Relaxed surfaces of Y2IrGa8 (P4/mmm)

Miller indices refer to the conventional cell with roughly a = 4.3 Å, c = 11.2 Å. A slab's termination, or an adsorbate's site, needn't be the most stable one. Unless it was free, the lattice is the bulk crystal's, which may come from another functional.

A (001) slab (16 Ga, 2 Ir and 4 Y atoms), relaxed in r2SCAN with the first 6 atoms held:
22
Lattice="4.2892 0 0 0 8.5785 0 0 0 24.2402" pbc="T T F"
Ir 0 0 11.06
Ir 0 4.289 11.06
Ga 2.145 0 12.411
Ga 0 2.145 12.411
Ga 2.145 4.289 12.411
Ga 0 6.434 12.411
Y 0 4.292 7.704
Y 0 8.576 7.704
Ga 2.145 2.145 7.815
Ga 2.145 6.434 7.833
Ga 2.145 0.012 9.718
Ga 0 2.145 9.722
Ga 2.145 4.278 9.718
Ga 0 6.434 9.71
Ga 2.145 2.145 14.094
Ga 2.145 6.434 14.322
Y 0 0.084 14.543
Y 0 4.206 14.543
Ga 2.143 2.145 16.603
Ga 4.289 6.434 16.748
Ga 2.144 4.839 16.805
Ga 2.144 8.029 16.805

A (113) slab (40 Ga, 5 Ir and 10 Y atoms), relaxed in r2SCAN:
55
Lattice="6.0659 0 0 3.0329 14.3218 0 0 0 25.2952" pbc="T T F"
Ga 4.46 14.263 7.526
Ga 7.672 14.263 7.526
Ga 3.033 2.606 7.693
Y 6.066 2.556 7.832
Ga 1.708 5.082 7.931
Ga 4.358 5.082 7.931
Ga 6.066 8.132 8.036
Ga 4.54 10.487 8.067
Ga 7.592 10.487 8.067
Ir 6.066 12.48 8.14
Y 3.033 7.872 8.205
Ga 4.51 12.429 10.025
Ga 7.621 12.429 10.025
Ga 6.066 0.656 10.133
Y 3.033 0.667 10.16
Ga 1.599 3.316 10.229
Ga 4.467 3.316 10.229
Y 6.066 5.901 10.412
Ir 3.033 10.433 10.353
Ga 3.033 5.932 10.468
Ga 4.625 8.504 10.553
Ga 7.507 8.504 10.553
Ga 4.53 10.524 12.374
Ga 7.602 10.524 12.374
Y 3.033 13.103 12.497
Ga 6.066 13.058 12.492
Ga 1.516 1.38 12.648
Ga 4.549 1.38 12.648
Ir 6.066 8.541 12.648
Y 3.033 3.979 12.798
Ga 6.066 4.024 12.803
Ga 1.536 6.558 12.921
Ga 4.53 6.558 12.921
Ga 4.625 8.578 14.742
Ga 7.507 8.578 14.742
Ga 3.033 11.15 14.827
Ir 3.033 6.649 14.942
Y 6.066 11.181 14.883
Y 6.066 2.093 15.135
Ga 4.467 13.766 15.066
Ga 7.665 13.766 15.066
Ga 3.033 2.105 15.162
Ga 1.555 4.653 15.27
Ga 4.51 4.653 15.27
Y 3.033 9.211 17.09
Ir 6.066 4.603 17.155
Ga 1.526 6.595 17.228
Ga 4.54 6.595 17.228
Ga 6.066 8.95 17.259
Ga 4.358 12 17.364
Ga 7.774 12 17.364
Y 3.033 0.204 17.464
Ga 6.066 0.155 17.602
Ga 1.606 2.819 17.769
Ga 4.46 2.819 17.769

A (112) slab (64 Ga, 8 Ir and 16 Y atoms), relaxed in r2SCAN:
88
Lattice="12.1318 0 0 0 12.6142 0 0 0 25.937" pbc="T T F"
Ga 0.07 0.828 7.553
Ga 6.136 0.828 7.553
Y 3.102 1.412 8.065
Y 9.168 1.412 8.065
Ga 1.743 11.408 8.226
Ga 4.46 11.408 8.225
Ga 7.809 11.408 8.226
Ga 10.526 11.408 8.225
Ga 0.069 3.237 8.837
Ga 6.135 3.237 8.837
Ir 0.068 9.836 9.148
Ir 6.134 9.836 9.148
Ga 1.632 7.887 9.44
Ga 4.57 7.887 9.435
Ga 7.698 7.887 9.44
Ga 10.636 7.887 9.435
Ga 0.068 5.709 9.737
Ga 6.134 5.709 9.737
Y 3.101 5.278 9.984
Y 9.167 5.278 9.984
Ga 1.838 2.465 10.544
Ga 4.365 2.463 10.543
Ga 7.904 2.465 10.544
Ga 10.431 2.463 10.543
Y 0.069 0.059 10.645
Y 6.135 0.059 10.645
Ga 3.101 12.561 10.653
Ga 9.167 12.561 10.653
Ga 1.613 10.123 11.021
Ga 4.588 10.122 11.018
Ga 7.679 10.123 11.021
Ga 10.654 10.122 11.018
Ir 3.101 8.255 11.708
Ir 9.167 8.255 11.708
Ga 1.522 6.386 12.203
Ga 4.681 6.387 12.202
Ga 7.588 6.386 12.203
Ga 10.746 6.387 12.202
Y 0.068 3.812 12.531
Y 6.134 3.812 12.531
Ga 3.101 3.863 12.661
Ga 9.167 3.863 12.661
Ga 1.586 1.203 12.968
Ga 4.619 1.202 12.969
Ga 7.652 1.203 12.968
Ga 10.685 1.202 12.969
Ga 0.068 11.156 13.276
Ga 6.134 11.156 13.276
Y 3.101 11.207 13.406
Y 9.167 11.207 13.406
Ga 1.648 8.632 13.735
Ga 4.555 8.633 13.734
Ga 7.713 8.632 13.735
Ga 10.621 8.633 13.734
Ir 0.068 6.764 14.229
Ir 6.134 6.764 14.229
Ga 1.555 4.897 14.919
Ga 4.646 4.896 14.916
Ga 7.621 4.897 14.919
Ga 10.712 4.896 14.916
Y 3.102 2.346 15.292
Y 9.167 2.346 15.292
Ga 0.068 2.458 15.284
Ga 6.134 2.458 15.284
Ga 1.332 12.556 15.394
Ga 4.871 12.554 15.393
Ga 7.398 12.556 15.394
Ga 10.937 12.554 15.393
Y 0.068 9.741 15.953
Y 6.134 9.741 15.953
Ga 3.101 9.311 16.2
Ga 9.167 9.311 16.2
Ga 1.537 7.133 16.502
Ga 4.665 7.132 16.497
Ga 7.603 7.133 16.502
Ga 10.731 7.132 16.497
Ir 3.101 5.184 16.789
Ir 9.167 5.184 16.789
Ga 3.102 11.782 17.1
Ga 9.168 11.782 17.1
Ga 1.427 3.611 17.712
Ga 4.776 3.611 17.711
Ga 7.493 3.611 17.712
Ga 10.842 3.611 17.711
Y 0.069 0.993 17.872
Y 6.135 0.993 17.872
Ga 3.103 1.577 18.384
Ga 9.169 1.577 18.384

A (101) slab (48 Ga, 6 Ir and 12 Y atoms), relaxed in r2SCAN with the first 24 atoms held:
66
Lattice="8.5785 0 0 0 11.8626 0 0 0 27.2971" pbc="T T F"
Ga 2.145 3.605 11.649
Ga 6.434 3.605 11.649
Ga 0 10.795 12.137
Ga 4.289 10.795 12.137
Y 0 5.581 12.415
Y 4.289 5.581 12.415
Ga 2.145 0.8 12.862
Ga 6.434 0.8 12.862
Ga 2.145 7.502 13.16
Ga 6.434 7.502 13.16
Ga 0 2.83 13.649
Ga 4.289 2.83 13.649
Ir 0 8.761 13.649
Ir 4.289 8.761 13.649
Ga 2.145 10.02 14.137
Ga 6.434 10.02 14.137
Ga 2.145 4.859 14.436
Ga 6.434 4.859 14.436
Y 0 0.078 14.882
Y 4.289 0.078 14.882
Ga 0 6.726 15.16
Ga 4.289 6.726 15.16
Ga 2.145 2.054 15.648
Ga 6.434 2.054 15.648
Ga 2.145 5.073 8.012
Ga 0.809 0.234 8.094
Ga 3.481 0.234 8.094
Y 0.077 7.182 8.515
Y 4.212 7.182 8.515
Ga 2.145 9.178 8.947
Ga 6.434 9.153 8.901
Ga 2.145 2.533 8.979
Ga 6.434 2.649 9.081
Ga 4.319 4.246 9.352
Ga 8.549 4.246 9.352
Ir 4.3 10.331 9.643
Ir 8.567 10.331 9.643
Ga 6.434 11.686 9.744
Ga 6.434 6.365 10.341
Ga 2.145 6.453 10.503
Ga 2.145 11.415 10.47
Y 4.308 1.589 10.911
Y 8.559 1.589 10.911
Ga 4.32 8.3 11.157
Ga 8.548 8.3 11.157
Ga 0.031 9.222 16.14
Ga 4.258 9.222 16.14
Y 0.019 4.07 16.386
Y 4.27 4.07 16.386
Ga 6.434 6.107 16.827
Ga 6.434 11.069 16.794
Ga 2.145 11.156 16.956
Ga 2.145 5.836 17.553
Ir 0.011 7.19 17.654
Ir 4.278 7.19 17.654
Ga 0.03 1.413 17.945
Ga 4.26 1.413 17.945
Ga 2.145 3.01 18.216
Ga 6.434 3.126 18.318
Ga 6.434 8.343 18.35
Ga 2.145 8.369 18.396
Y 4.366 10.34 18.782
Y 8.502 10.34 18.782
Ga 5.098 5.425 19.203
Ga 7.77 5.425 19.203
Ga 6.434 0.586 19.285

A (100) slab (72 Ga, 9 Ir and 18 Y atoms), relaxed in r2SCAN with the first 33 atoms held:
99
Lattice="11.8626 0 0 -4.6526 11.9971 0 0 0 26.0231" pbc="T T F"
Ga 1.259 0.488 11.939
Ga 7.961 0.787 11.939
Ga 5.156 2 11.939
Ga 2.351 3.212 11.939
Ga 9.053 3.511 11.939
Ga -0.292 4.487 11.939
Ga 6.41 4.786 11.939
Ga 3.605 5.999 11.939
Ga 0.8 7.211 11.939
Ga 7.502 7.51 11.939
Ga -1.843 8.486 11.939
Ga 4.859 8.785 11.939
Ga 2.054 9.998 11.939
Ga -0.751 11.21 11.939
Ga 5.951 11.509 11.939
Ir 0 0 14.084
Ga 5.931 0 14.084
Y 3.179 1.233 14.084
Ga 9.828 1.511 14.084
Ga 0.484 2.488 14.084
Y 7.132 2.766 14.084
Ir -1.551 3.999 14.084
Ga 4.38 3.999 14.084
Y 1.629 5.232 14.084
Ga 8.277 5.51 14.084
Ga -1.067 6.487 14.084
Y 5.581 6.765 14.084
Ir -3.102 7.998 14.084
Ga 2.83 7.998 14.084
Y 0.078 9.231 14.084
Ga 6.726 9.509 14.084
Ga -2.618 10.486 14.084
Y 4.03 10.764 14.084
Ga 1.225 0.469 7.483
Ga 8.431 0.978 7.502
Ga 5.156 2 7.529
Ga 1.881 3.022 7.502
Ga 9.086 3.53 7.483
Ga -0.359 4.499 7.504
Ga 6.872 4.961 7.499
Ga 7.537 7.56 7.509
Ga -1.878 8.436 7.509
Ga -1.213 11.035 7.499
Ga 6.018 11.497 7.504
Ga 0.355 7.04 7.676
Ga 5.304 8.956 7.676
Ga 4.241 4.341 7.775
Ga 1.418 11.655 7.775
Ga 2.83 7.998 8.712
Y 1.701 5.238 9.731
Y 5.52 6.721 9.734
Y 0.139 9.275 9.734
Y 3.958 10.758 9.731
Y 3.169 1.23 9.806
Ga 9.83 1.51 9.788
Ga 0.482 2.489 9.788
Y 7.143 2.769 9.806
Ir -1.545 4.004 9.795
Ga 8.279 5.514 9.777
Ir -3.102 7.998 9.81
Ga -2.62 10.482 9.777
Ir 7.204 11.993 9.795
Ga -1.059 6.492 9.899
Ga 6.718 9.504 9.899
Ga 5.916 0.036 10.326
Ga 4.395 3.963 10.326
Ga 1.245 0.486 16.25
Ga 5.156 2 16.229
Ga 9.066 3.513 16.25
Ga -0.298 4.485 16.249
Ga 3.597 6.017 16.245
Ga 7.51 7.513 16.249
Ga -1.851 8.483 16.249
Ga 2.062 9.979 16.245
Ga 5.957 11.511 16.249
Ga 7.946 0.774 16.269
Ga 2.366 3.225 16.269
Ga 6.387 4.783 16.266
Ga 0.842 7.227 16.275
Ga 4.817 8.77 16.275
Ga -0.728 11.213 16.266
Ga 4.376 4.01 18.067
Ga 2.83 7.998 18.094
Ga 1.283 11.986 18.067
Y 3.147 1.219 18.339
Y 7.165 2.78 18.339
Ir -1.55 4.001 18.299
Ir -3.102 7.998 18.298
Ir 7.209 11.995 18.299
Y 1.585 5.216 18.358
Y 5.624 6.78 18.357
Y 0.035 9.216 18.357
Y 4.074 10.78 18.358
Ga 9.87 1.53 18.618
Ga 0.442 2.469 18.618
Ga 8.32 5.525 18.622
Ga -1.112 6.471 18.621
Ga 6.771 9.525 18.621
Ga -2.661 10.471 18.622
